Relaxed crystal structures

Hf2Ge2TeSe (P4mm), relaxed in r2SCAN+rVV10:
{"group": "P4mm", "cell": {"a": 3.683, "c": 9.104}, "sites": [["Ge", "2c", 0.5, 0, 0], ["Hf", "1a", 0, 0, 0.2323], ["Te", "1b", 0.5, 0.5, 0.3782], ["Se", "1a", 0, 0, 0.655], ["Hf", "1b", 0.5, 0.5, 0.7636]]}

CsHf6Te2Se2 (P-4m2), relaxed in r2SCAN+rVV10:
{"group": "P-4m2", "cell": {"a": 5.112, "c": 11.681}, "sites": [["Cs", "1d", 0, 0, 0.5], ["Hf", "2e", 0, 0, 0.1442], ["Hf", "2f", 0.5, 0.5, 0.1473], ["Hf", "2g", 0, 0.5, 0.0031], ["Te", "2g", 0, 0.5, 0.2679], ["Se", "2g", 0, 0.5, 0.7621]]}

CsHf4Ta2Te2Se2 (P-4m2), relaxed in r2SCAN+rVV10:
{"group": "P-4m2", "cell": {"a": 5.049, "c": 11.653}, "sites": [["Cs", "1d", 0, 0, 0.5], ["Hf", "2e", 0, 0, 0.135], ["Hf", "2f", 0.5, 0.5, 0.1376], ["Ta", "2g", 0, 0.5, 0.0079], ["Te", "2g", 0, 0.5, 0.2688], ["Se", "2g", 0, 0.5, 0.7705]]}

CsHf6Te2Se2 (P4mm), relaxed in r2SCAN+rVV10:
{"group": "P4mm", "cell": {"a": 5.119, "c": 11.492}, "sites": [["Cs", "1a", 0, 0, 0.5266], ["Hf", "1a", 0, 0, 0.1545], ["Hf", "1b", 0.5, 0.5, 0.1571], ["Hf", "2c", 0.5, 0, 0.0118], ["Hf", "1a", 0, 0, 0.8632], ["Hf", "1b", 0.5, 0.5, 0.8586], ["Te", "2c", 0.5, 0, 0.2778], ["Se", "2c", 0.5, 0, 0.7645]]}

Hf2Si2TeSe (P4mm), relaxed in r2SCAN+rVV10:
{"group": "P4mm", "cell": {"a": 3.591, "c": 9.388}, "sites": [["Si", "2c", 0.5, 0, 0], ["Hf", "1a", 0, 0, 0.2225], ["Te", "1b", 0.5, 0.5, 0.372], ["Se", "1a", 0, 0, 0.6608], ["Hf", "1b", 0.5, 0.5, 0.7736]]}

Cs2Hf4Ti3C14Te6Se6 (P3), relaxed in r2SCAN+rVV10:
{"group": "P3", "cell": {"a": 6.54, "c": 21.692}, "sites": [["C", "3d", 0.1908, 0.2386, 0], ["C", "3d", 0.4764, 0.0954, 0], ["C", "3d", 0.8092, 0.7614, 0], ["C", "3d", 0.5236, 0.9046, 0], ["C", "1b", "1/3", "2/3", 0], ["C", "1c", "2/3", "1/3", 0], ["Cs", "1a", 0, 0, 0.1452], ["Te", "3d", 0.3379, -0.0078, 0.2808], ["Ti", "1a", 0, 0, 0.3549], ["Ti", "1b", "1/3", "2/3", 0.3661], ["Ti", "1c", "2/3", "1/3", 0.3562], ["Te", "3d", 0.6856, 0.0178, 0.4378], ["Hf", "1b", "1/3", "2/3", 0.5119], ["Se", "3d", 0.3332, 0.0074, 0.5825], ["Hf", "1a", 0, 0, 0.6573], ["Hf", "1b", "1/3", "2/3", 0.6552], ["Hf", "1c", "2/3", "1/3", 0.6575], ["Se", "3d", 0.6647, 0.0001, 0.7286], ["Cs", "1a", 0, 0, 0.8555]]}

CsTa25Te6Se4 (P4), relaxed in r2SCAN+rVV10:
{"group": "P4", "cell": {"a": 7.6, "c": 14.683}, "sites": [["Cs", "1a", 0, 0, 0.5164], ["Ta", "1a", 0, 0, 0.0009], ["Ta", "4d", 0.2008, 0.4001, -0.0002], ["Ta", "1b", 0.5, 0.5, 0.1083], ["Ta", "4d", 0.3003, 0.1001, 0.1087], ["Ta", "1b", 0.5, 0.5, 0.89], ["Ta", "4d", 0.3008, 0.1005, 0.8941], ["Ta", "1a", 0, 0, 0.2121], ["Ta", "4d", 0.2008, 0.4, 0.2125], ["Ta", "1a", 0, 0, 0.7884], ["Ta", "4d", 0.1996, 0.3987, 0.7848], ["Te", "4d", 0.302, 0.1006, 0.3204], ["Te", "1b", 0.5, 0.5, 0.3221], ["Te", "1b", 0.5, 0.5, 0.6765], ["Se", "4d", 0.2998, 0.0974, 0.7018]]}

CsTa25Te6Se4 (P-4), relaxed in r2SCAN+rVV10:
{"group": "P-4", "cell": {"a": 7.61, "c": 14.815}, "sites": [["Cs", "1b", 0, 0, 0.5], ["Ta", "1a", 0, 0, 0], ["Ta", "4h", 0.2008, 0.4, -0.0007], ["Ta", "2f", 0.5, 0.5, 0.1081], ["Ta", "4h", 0.3009, 0.1008, 0.1078], ["Ta", "4h", 0.3002, 0.0997, 0.8957], ["Ta", "2e", 0, 0, 0.21], ["Ta", "4h", 0.1981, 0.4017, 0.2118], ["Ta", "4h", 0.2024, 0.3968, 0.7883], ["Te", "2f", 0.5, 0.5, 0.319], ["Te", "4h", 0.2989, 0.0994, 0.3158], ["Se", "4h", 0.302, 0.0977, 0.7049]]}

NaTa25Te6Se4 (P4), relaxed in r2SCAN+rVV10:
{"group": "P4", "cell": {"a": 7.593, "c": 13.171}, "sites": [["Na", "1a", 0, 0, 0.5165], ["Ta", "1a", 0, 0, 0.0007], ["Ta", "4d", 0.2007, 0.4002, -0.0003], ["Ta", "1b", 0.5, 0.5, 0.1208], ["Ta", "4d", 0.3002, 0.1002, 0.1214], ["Ta", "1b", 0.5, 0.5, 0.8776], ["Ta", "4d", 0.3009, 0.1007, 0.8815], ["Ta", "1a", 0, 0, 0.2372], ["Ta", "4d", 0.1995, 0.3995, 0.2373], ["Ta", "1a", 0, 0, 0.7641], ["Ta", "4d", 0.1988, 0.3987, 0.7602], ["Te", "4d", 0.3016, 0.1012, 0.3584], ["Te", "1b", 0.5, 0.5, 0.3564], ["Te", "1b", 0.5, 0.5, 0.64], ["Se", "4d", 0.2987, 0.0974, 0.6657]]}

CsZr12Si12Te8Se4I (Cmmm), relaxed in r2SCAN+rVV10:
{"group": "Cmmm", "cell": {"a": 5.162, "b": 64.124, "c": 5.162}, "sites": [["Cs", "2a", 0, 0, 0], ["I", "2c", 0.5, 0, 0.5], ["Te", "4j", 0, 0.0515, 0.5], ["Te", "4i", 0, 0.4485, 0], ["Zr", "4i", 0, 0.0731, 0], ["Zr", "4j", 0, 0.4268, 0.5], ["Si", "16r", 0.25, 0.1064, 0.25], ["Zr", "4j", 0, 0.1397, 0.5], ["Zr", "4i", 0, 0.3603, 0], ["Te", "4i", 0, 0.1608, 0], ["Te", "4j", 0, 0.3392, 0.5], ["Se", "4j", 0, 0.2005, 0.5], ["Se", "4i", 0, 0.2995, 0], ["Zr", "4i", 0, 0.2164, 0], ["Zr", "4j", 0, 0.2836, 0.5], ["Si", "8m", 0.25, 0.25, 0.25]]}

CsZr6Si6Te4Se2I (Cmcm), relaxed in r2SCAN+rVV10:
{"group": "Cmcm", "cell": {"a": 5.169, "b": 71.722, "c": 5.169}, "sites": [["Si", "8e", 0.25, 0, 0], ["Zr", "4c", 0, 0.03, 0.25], ["Zr", "4c", 0, 0.47, 0.25], ["Se", "4c", 0, 0.9558, 0.25], ["Se", "4c", 0, 0.5442, 0.25], ["Te", "4c", 0, 0.0796, 0.25], ["Te", "4c", 0, 0.4204, 0.25], ["Zr", "4c", 0, 0.9016, 0.25], ["Zr", "4c", 0, 0.5984, 0.25], ["Si", "16h", 0.25, 0.1281, 0], ["Zr", "4c", 0, 0.1578, 0.25], ["Zr", "4c", 0, 0.3422, 0.25], ["Te", "4c", 0, 0.8228, 0.25], ["Te", "4c", 0, 0.6772, 0.25], ["Cs", "4c", 0, 0.2224, 0.25], ["I", "4c", 0, 0.2753, 0.25]]}

CsZr12Si12Te8Se4Br (Cmmm), relaxed in r2SCAN+rVV10:
{"group": "Cmmm", "cell": {"a": 5.149, "b": 63.994, "c": 5.149}, "sites": [["Cs", "2a", 0, 0, 0], ["Br", "2c", 0.5, 0, 0.5], ["Te", "4j", 0, 0.05, 0.5], ["Te", "4i", 0, 0.45, 0], ["Zr", "4i", 0, 0.072, 0], ["Zr", "4j", 0, 0.4281, 0.5], ["Si", "16r", 0.2501, 0.1053, 0.25], ["Zr", "4j", 0, 0.1386, 0.5], ["Zr", "4i", 0, 0.3614, 0], ["Te", "4i", 0, 0.1599, 0], ["Te", "4j", 0, 0.3401, 0.5], ["Se", "4j", 0, 0.2003, 0.5], ["Se", "4i", 0, 0.2997, 0], ["Zr", "4i", 0, 0.2164, 0], ["Zr", "4j", 0, 0.2836, 0.5], ["Si", "8m", 0.25, 0.25, 0.25]]}

CsZr12Si12Te7Se5I (Amm2), relaxed in r2SCAN+rVV10:
{"group": "Amm2", "cell": {"a": 5.141, "b": 5.138, "c": 64.272}, "sites": [["Cs", "2a", 0, 0, 0.0006], ["I", "2b", 0.5, 0, 0.5016], ["Se", "2b", 0.5, 0, 0.0552], ["Te", "2b", 0.5, 0, 0.9497], ["Te", "2a", 0, 0, 0.4497], ["Te", "2a", 0, 0, 0.5501], ["Zr", "2a", 0, 0, 0.0722], ["Zr", "2a", 0, 0, 0.9278], ["Zr", "2b", 0.5, 0, 0.4277], ["Zr", "2b", 0.5, 0, 0.5721], ["Si", "8f", 0.2502, 0.2501, 0.1055], ["Si", "8f", 0.25, 0.25, 0.25], ["Si", "8f", 0.25, 0.25, 0.3945], ["Zr", "2b", 0.5, 0, 0.1387], ["Zr", "2b", 0.5, 0, 0.8613], ["Zr", "2a", 0, 0, 0.3613], ["Zr", "2a", 0, 0, 0.6386], ["Te", "2a", 0, 0, 0.16], ["Te", "2a", 0, 0, 0.84], ["Te", "2b", 0.5, 0, 0.34], ["Te", "2b", 0.5, 0, 0.66], ["Se", "2b", 0.5, 0, 0.2004], ["Se", "2b", 0.5, 0, 0.7996], ["Se", "2a", 0, 0, 0.2996], ["Se", "2a", 0, 0, 0.7004], ["Zr", "2a", 0, 0, 0.2165], ["Zr", "2a", 0, 0, 0.7835], ["Zr", "2b", 0.5, 0, 0.2835], ["Zr", "2b", 0.5, 0, 0.7165]]}

CsZr12Si12Te7Se5I (Amm2), relaxed in r2SCAN:
{"group": "Amm2", "cell": {"a": 5.143, "b": 5.14, "c": 66.65}, "sites": [["Cs", "2a", 0, 0, -0.0021], ["I", "2b", 0.5, 0, 0.5033], ["Se", "2b", 0.5, 0, 0.0582], ["Te", "2b", 0.5, 0, 0.9468], ["Te", "2a", 0, 0, 0.4468], ["Te", "2a", 0, 0, 0.5528], ["Zr", "2a", 0, 0, 0.0744], ["Zr", "2a", 0, 0, 0.9254], ["Zr", "2b", 0.5, 0, 0.4255], ["Zr", "2b", 0.5, 0, 0.5743], ["Si", "8f", 0.2502, 0.25, 0.1066], ["Si", "8f", 0.25, 0.25, 0.25], ["Si", "8f", 0.25, 0.25, 0.3934], ["Zr", "2b", 0.5, 0, 0.1387], ["Zr", "2b", 0.5, 0, 0.8612], ["Zr", "2a", 0, 0, 0.3612], ["Zr", "2a", 0, 0, 0.6387], ["Te", "2a", 0, 0, 0.1597], ["Te", "2a", 0, 0, 0.8403], ["Te", "2b", 0.5, 0, 0.3403], ["Te", "2b", 0.5, 0, 0.6597], ["Se", "2b", 0.5, 0, 0.2018], ["Se", "2b", 0.5, 0, 0.7983], ["Se", "2a", 0, 0, 0.2983], ["Se", "2a", 0, 0, 0.7018], ["Zr", "2a", 0, 0, 0.2177], ["Zr", "2a", 0, 0, 0.7824], ["Zr", "2b", 0.5, 0, 0.2824], ["Zr", "2b", 0.5, 0, 0.7177]]}

CsZr12Si12Te7Se5I (Amm2), relaxed in r2SCAN+rVV10:
{"group": "Amm2", "cell": {"a": 5.169, "b": 5.17, "c": 126.801}, "sites": [["Cs", "2a", 0, 0, 0.0157], ["I", "2b", 0.5, 0, 0.5144], ["I", "2a", 0, 0, 0.9858], ["Cs", "2b", 0.5, 0, 0.4845], ["Te", "2b", 0.5, 0, 0.0413], ["Te", "2a", 0, 0, 0.5413], ["Zr", "2a", 0, 0, 0.0523], ["Zr", "2b", 0.5, 0, 0.5523], ["Si", "8f", 0.2499, 0.25, 0.0691], ["Zr", "2b", 0.5, 0, 0.086], ["Zr", "2a", 0, 0, 0.586], ["Te", "2a", 0, 0, 0.0967], ["Te", "2b", 0.5, 0, 0.5967], ["Te", "2b", 0.5, 0, 0.1204], ["Te", "2a", 0, 0, 0.6204], ["Zr", "2a", 0, 0, 0.1313], ["Zr", "2b", 0.5, 0, 0.6313], ["Si", "8f", 0.25, 0.25, 0.148], ["Zr", "2b", 0.5, 0, 0.165], ["Zr", "2a", 0, 0, 0.665], ["Se", "2a", 0, 0, 0.1728], ["Se", "2b", 0.5, 0, 0.6728], ["Se", "2b", 0.5, 0, 0.1892], ["Se", "2a", 0, 0, 0.6892], ["Zr", "2a", 0, 0, 0.1971], ["Zr", "2b", 0.5, 0, 0.6971], ["Si", "8f", 0.25, 0.25, 0.214], ["Zr", "2b", 0.5, 0, 0.2309], ["Zr", "2a", 0, 0, 0.7309], ["Se", "2a", 0, 0, 0.2388], ["Se", "2b", 0.5, 0, 0.7388], ["Se", "2b", 0.5, 0, 0.2552], ["Se", "2a", 0, 0, 0.7552], ["Zr", "2a", 0, 0, 0.2631], ["Zr", "2b", 0.5, 0, 0.7631], ["Si", "8f", 0.25, 0.25, 0.28], ["Zr", "2b", 0.5, 0, 0.2969], ["Zr", "2a", 0, 0, 0.7969], ["Se", "2a", 0, 0, 0.305], ["Se", "2b", 0.5, 0, 0.805], ["Te", "2b", 0.5, 0, 0.325], ["Te", "2a", 0, 0, 0.825], ["Zr", "2a", 0, 0, 0.3356], ["Zr", "2b", 0.5, 0, 0.8356], ["Si", "8f", 0.25, 0.25, 0.3524], ["Zr", "2b", 0.5, 0, 0.3693], ["Zr", "2a", 0, 0, 0.8693], ["Te", "2a", 0, 0, 0.38], ["Te", "2b", 0.5, 0, 0.88], ["Te", "2b", 0.5, 0, 0.4035], ["Te", "2a", 0, 0, 0.9035], ["Zr", "2a", 0, 0, 0.4143], ["Zr", "2b", 0.5, 0, 0.9143], ["Si", "8f", 0.2501, 0.2501, 0.4311], ["Zr", "2b", 0.5, 0, 0.4479], ["Zr", "2a", 0, 0, 0.9479], ["Te", "2a", 0, 0, 0.4589], ["Te", "2b", 0.5, 0, 0.9589]]}
